Relaxed structures: P-31m InSiTe3(0001) on Fm-3m SnF3(111)

3 cells of InSiTe3(0001) on 4 of SnF3(111), with [01-10] along [10-1]; the film is strained by +0.1% and +0.1% in the plane and +0.1% along its normal. The learned potential PET-MAD placed the film on the substrate, for up to three pairs of terminations. DFT then relaxed up to 6 Å on each side of the interface, with the rest of the substrate held and the rest of the film rigid, and the same atoms of each slab alone.

The interface (96 F, 24 In, 24 Si, 32 Sn and 72 Te atoms), relaxed in r2SCAN+rVV10:
248
Lattice="-12.279 0 0 6.1395 -10.634 0 0 0 60.48" pbc="T T F"
F 0.675 -10.2 7.439
F -2.395 -4.883 7.439
Sn -3.738 -9.293 7.532
Sn -6.808 -3.976 7.532
F -8.034 -6.045 7.934
F -11.104 -0.728 7.934
F -6.249 -9.079 8.134
F -9.319 -3.762 8.134
F -1.989 -10.432 8.288
F -5.059 -5.115 8.288
F -3.272 -7.335 8.491
F -6.341 -2.018 8.491
Sn -3.203 -5.398 9.087
Sn -6.273 -0.081 9.087
F 1.452 -6.179 9.26
F -1.618 -0.862 9.26
Sn -6.049 -10.578 9.408
Sn -9.118 -5.261 9.408
F -4.211 -9.594 9.609
F -7.281 -4.277 9.609
F -0.217 -8.85 9.803
F -3.287 -3.533 9.803
F -1.484 -5.79 10.011
F -4.554 -0.473 10.011
F 3.814 -6.606 10.669
F -4.086 -5.973 10.731
F 0.744 -1.289 10.669
F -7.156 -0.656 10.731
F -6.67 -9.482 10.912
F -9.74 -4.165 10.912
Sn 0.003 -7.042 11.253
Sn -3.067 -1.725 11.253
Sn -6.191 -7.158 11.387
Sn -9.261 -1.841 11.387
F -3.07 -10.481 12.722
F 3.07 -10.481 12.722
F -4.472 -8.052 12.722
F -1.668 -8.052 12.722
F 1.667 -8.052 12.722
F 4.472 -8.052 12.722
F -6.14 -5.164 12.722
F 0 -5.164 12.722
F -7.542 -2.735 12.722
F -4.737 -2.735 12.722
F -1.402 -2.735 12.722
F 1.402 -2.735 12.722
Sn -3.07 -8.862 13.867
Sn 3.07 -8.862 13.867
Sn -6.14 -3.545 13.867
Sn 0 -3.545 13.867
F -4.472 -9.671 15.012
F -1.668 -9.671 15.012
F 1.667 -9.671 15.012
F 4.472 -9.671 15.012
F -3.07 -7.242 15.012
F 3.07 -7.242 15.012
F -7.542 -4.354 15.012
F -4.737 -4.354 15.012
F -1.402 -4.354 15.012
F 1.402 -4.354 15.012
F -6.14 -1.925 15.012
F 0 -1.925 15.012
Sn -3.07 -5.317 16.373
Sn 3.07 -5.317 16.373
Sn -6.14 0 16.373
Sn 0 0 16.373
F -6.14 -8.709 17.735
F 0 -8.709 17.735
F -7.542 -6.28 17.735
F -4.737 -6.28 17.735
F -1.402 -6.28 17.735
F 1.402 -6.28 17.735
F -9.209 -3.392 17.735
F -3.07 -3.392 17.735
F -10.612 -0.963 17.735
F -7.807 -0.963 17.735
F -4.472 -0.963 17.735
F -1.667 -0.963 17.735
Sn -6.139 -7.089 18.88
Sn 0 -7.089 18.88
Sn -9.209 -1.772 18.88
Sn -3.07 -1.772 18.88
F -7.542 -7.899 20.025
F -4.737 -7.899 20.025
F -1.402 -7.899 20.025
F 1.402 -7.899 20.025
F -6.14 -5.47 20.025
F 0 -5.47 20.025
F -10.612 -2.582 20.025
F -7.807 -2.582 20.025
F -4.472 -2.582 20.025
F -1.668 -2.582 20.025
F -9.209 -0.153 20.025
F -3.07 -0.153 20.025
Sn -3.052 -8.698 21.33
F -3.07 -6.213 21.302
Sn 3.053 -8.99 21.446
Sn 0.054 -3.697 21.379
Sn -6.113 -3.357 21.358
F -6.193 -0.977 21.363
F -5.112 -10.018 21.897
F -7.948 -5.012 21.997
F 1.619 -5.044 22.147
F -0.79 -9.097 22.3
F -3.545 -3.584 22.313
F 4.596 -10.45 22.558
F -1.196 -5.042 22.936
F 1.674 -10.202 23.002
F 3.095 -7.263 23.139
F -5.222 -5.559 23.109
Sn -3.148 -5.328 23.051
F -8.417 -0.622 23.058
Sn -6.36 -0.133 23.145
Sn -9.165 -5.32 23.474
Sn -6.032 -10.187 23.598
F -6.29 -8.178 23.632
F -3.318 -7.193 23.745
F -9.152 -3.302 23.697
F -11.398 -1.45 23.699
F -6.152 -1.971 23.791
F -4.284 -9.894 24.552
F -7.539 -5.572 24.665
Sn -9.411 -1.363 24.788
F -0.602 -10.117 24.917
F 1.886 -5.445 24.93
F -3.396 -4.833 24.917
Sn -5.553 -6.576 24.98
F 5.296 -10.38 25.248
Te -3.248 -7.861 27.746
Te 0.906 -7.822 27.713
Te -9.407 -4.255 27.746
Te -5.273 -4.256 27.737
Te -1.17 -4.219 27.723
Te -3.276 -0.757 27.704
Te -7.376 -7.782 27.758
Te -11.365 -0.752 27.818
Te -7.329 -0.676 27.807
Si 4.935 -10.195 28.448
Si -1.176 -6.623 28.45
Si -7.342 -3.078 28.534
In 0.9 -10.153 29.619
In -5.271 -6.625 29.602
In 2.855 -6.612 29.64
In -3.192 -3.068 29.612
In -3.214 -10.197 29.711
In 0.861 -3.109 29.659
Si 4.955 -10.173 30.764
Si -1.196 -6.631 30.767
Si -7.315 -3.09 30.84
Te -5.253 -8.961 31.517
Te -1.158 -9.023 31.534
Te 2.884 -8.972 31.524
Te -7.326 -5.509 31.515
Te -3.27 -5.417 31.498
Te 0.875 -5.436 31.545
Te -5.22 -1.886 31.524
Te -1.181 -1.932 31.533
Te -9.404 -1.912 31.586
Te -7.324 -7.783 34.966
Te -3.26 -7.84 34.971
Te 0.897 -7.836 34.966
Te -9.399 -4.295 34.971
Te -5.243 -4.291 34.966
Te -1.184 -4.238 34.966
Te -3.26 -0.751 34.971
Te -11.383 -0.746 34.966
Te -7.324 -0.693 34.966
Si 4.957 -10.182 35.708
Si -1.183 -6.637 35.708
Si -7.322 -3.092 35.708
In -3.226 -10.187 36.866
In 0.863 -10.185 36.861
In -5.277 -6.641 36.861
In 2.914 -6.642 36.866
In -3.226 -3.097 36.866
In 0.863 -3.096 36.861
Si 4.958 -10.181 38.019
Si -1.181 -6.636 38.019
Si -7.321 -3.091 38.019
Te -5.245 -8.977 38.76
Te -1.178 -9.034 38.76
Te 2.879 -8.982 38.761
Te -7.317 -5.49 38.76
Te -3.26 -5.437 38.761
Te 0.895 -5.432 38.76
Te -9.4 -1.893 38.761
Te -5.245 -1.887 38.76
Te -1.178 -1.945 38.76
Te -7.324 -7.783 42.181
Te -3.26 -7.84 42.186
Te 0.897 -7.836 42.181
Te -9.399 -4.295 42.186
Te -5.243 -4.291 42.181
Te -1.184 -4.238 42.181
Te -3.26 -0.751 42.186
Te -11.383 -0.746 42.181
Te -7.324 -0.693 42.181
Si 4.957 -10.182 42.923
Si -1.183 -6.637 42.923
Si -7.322 -3.092 42.923
In -3.226 -10.187 44.081
In 0.863 -10.185 44.076
In -5.277 -6.641 44.076
In 2.914 -6.642 44.081
In -3.226 -3.097 44.081
In 0.863 -3.096 44.076
Si 4.958 -10.181 45.235
Si -1.181 -6.636 45.235
Si -7.321 -3.091 45.235
Te -5.245 -8.977 45.976
Te -1.178 -9.034 45.975
Te 2.879 -8.982 45.976
Te -7.317 -5.49 45.975
Te -3.26 -5.437 45.976
Te 0.895 -5.432 45.976
Te -9.4 -1.893 45.976
Te -5.245 -1.887 45.976
Te -1.178 -1.945 45.975
Te -7.324 -7.783 49.396
Te -3.26 -7.84 49.401
Te 0.897 -7.836 49.397
Te -9.399 -4.295 49.401
Te -5.243 -4.291 49.397
Te -1.184 -4.238 49.396
Te -3.26 -0.751 49.401
Te -11.383 -0.746 49.397
Te -7.324 -0.693 49.396
Si 4.957 -10.182 50.136
Si -1.182 -6.637 50.136
Si -7.322 -3.093 50.136
In -3.224 -10.184 51.288
In 0.866 -10.187 51.281
In -5.273 -6.642 51.281
In 2.916 -6.64 51.288
In -3.224 -3.095 51.288
In 0.866 -3.097 51.281
Si 4.955 -10.187 52.436
Si -1.184 -6.642 52.436
Si -7.324 -3.098 52.436
Te -5.246 -8.985 53.171
Te -1.178 -9.043 53.174
Te 2.875 -8.986 53.172
Te -7.317 -5.498 53.174
Te -3.265 -5.442 53.172
Te 0.894 -5.441 53.171
Te -1.178 -1.953 53.174
Te -9.404 -1.897 53.172
Te -5.246 -1.896 53.171

The strained slab of P-31m InSiTe3(0001) alone (24 In, 24 Si and 72 Te atoms), relaxed in r2SCAN+rVV10:
120
Lattice="-12.279 0 0 6.1395 -10.634 0 0 0 38.4" pbc="T T F"
Te -7.335 -7.774 6.519
Te -3.271 -7.827 6.519
Te 0.883 -7.828 6.517
Te -9.411 -4.283 6.519
Te -5.257 -4.284 6.517
Te -1.196 -4.23 6.519
Te -11.396 -0.739 6.518
Te -7.335 -0.685 6.518
Te -3.271 -0.738 6.52
Si 4.946 -10.173 7.259
Si -1.193 -6.629 7.259
Si -7.333 -3.084 7.259
In -3.24 -10.175 8.402
In 0.854 -10.173 8.401
In -5.285 -6.628 8.401
In 2.899 -6.63 8.402
In -3.241 -3.086 8.402
In 0.854 -3.084 8.401
Si 4.948 -10.176 9.569
Si -1.192 -6.631 9.569
Si -7.331 -3.086 9.569
Te -5.249 -8.973 10.294
Te -1.191 -9.036 10.294
Te 2.866 -8.973 10.294
Te -7.331 -5.491 10.294
Te -3.273 -5.428 10.294
Te 0.891 -5.428 10.294
Te -9.413 -1.884 10.294
Te -5.248 -1.883 10.294
Te -1.191 -1.947 10.294
Te -7.328 -7.776 13.638
Te -3.264 -7.833 13.644
Te 0.892 -7.829 13.639
Te -9.404 -4.289 13.644
Te -5.248 -4.284 13.639
Te -1.189 -4.231 13.638
Te -11.387 -0.74 13.639
Te -7.328 -0.686 13.638
Te -3.264 -0.744 13.644
Si 4.952 -10.175 14.38
Si -1.188 -6.63 14.38
Si -7.327 -3.086 14.38
In -3.231 -10.18 15.538
In 0.858 -10.178 15.534
In -5.281 -6.634 15.534
In 2.909 -6.635 15.538
In -3.231 -3.091 15.538
In 0.858 -3.089 15.534
Si 4.953 -10.174 16.692
Si -1.186 -6.629 16.692
Si -7.326 -3.085 16.692
Te -5.249 -8.97 17.433
Te -1.182 -9.027 17.432
Te 2.875 -8.975 17.434
Te -7.322 -5.483 17.432
Te -3.265 -5.43 17.434
Te 0.89 -5.425 17.433
Te -9.404 -1.886 17.434
Te -5.249 -1.881 17.433
Te -1.182 -1.938 17.432
Te -7.328 -7.776 20.854
Te -3.264 -7.833 20.859
Te 0.892 -7.829 20.854
Te -9.404 -4.289 20.859
Te -5.248 -4.284 20.854
Te -1.189 -4.231 20.854
Te -11.387 -0.74 20.854
Te -7.328 -0.686 20.854
Te -3.264 -0.744 20.859
Si 4.952 -10.175 21.596
Si -1.188 -6.63 21.596
Si -7.327 -3.086 21.596
In 0.858 -10.178 22.749
In -5.281 -6.634 22.749
In 0.858 -3.089 22.749
In -3.231 -10.18 22.753
In 2.909 -6.635 22.753
In -3.231 -3.091 22.753
Si 4.953 -10.174 23.907
Si -1.186 -6.629 23.907
Si -7.326 -3.085 23.907
Te -5.249 -8.97 24.648
Te -1.182 -9.027 24.647
Te 2.875 -8.975 24.649
Te -7.322 -5.483 24.647
Te -3.265 -5.43 24.649
Te 0.89 -5.425 24.648
Te -9.404 -1.886 24.649
Te -5.249 -1.881 24.648
Te -1.182 -1.938 24.647
Te -7.328 -7.776 28.069
Te -3.264 -7.833 28.074
Te 0.892 -7.829 28.069
Te -9.404 -4.289 28.074
Te -5.248 -4.284 28.069
Te -1.189 -4.231 28.069
Te -11.387 -0.74 28.069
Te -7.328 -0.686 28.069
Te -3.264 -0.744 28.074
Si 4.953 -10.175 28.809
Si -1.187 -6.63 28.809
Si -7.327 -3.086 28.809
In -3.229 -10.178 29.96
In 0.862 -10.18 29.953
In -5.278 -6.635 29.953
In 2.911 -6.633 29.96
In -3.229 -3.088 29.96
In 0.862 -3.091 29.953
Si 4.95 -10.18 31.108
Si -1.189 -6.635 31.108
Si -7.329 -3.091 31.108
Te -5.25 -8.979 31.844
Te -1.183 -9.036 31.847
Te 2.87 -8.979 31.844
Te -7.322 -5.491 31.847
Te -3.269 -5.435 31.844
Te 0.889 -5.434 31.844
Te -9.409 -1.89 31.844
Te -5.25 -1.889 31.844
Te -1.183 -1.946 31.847
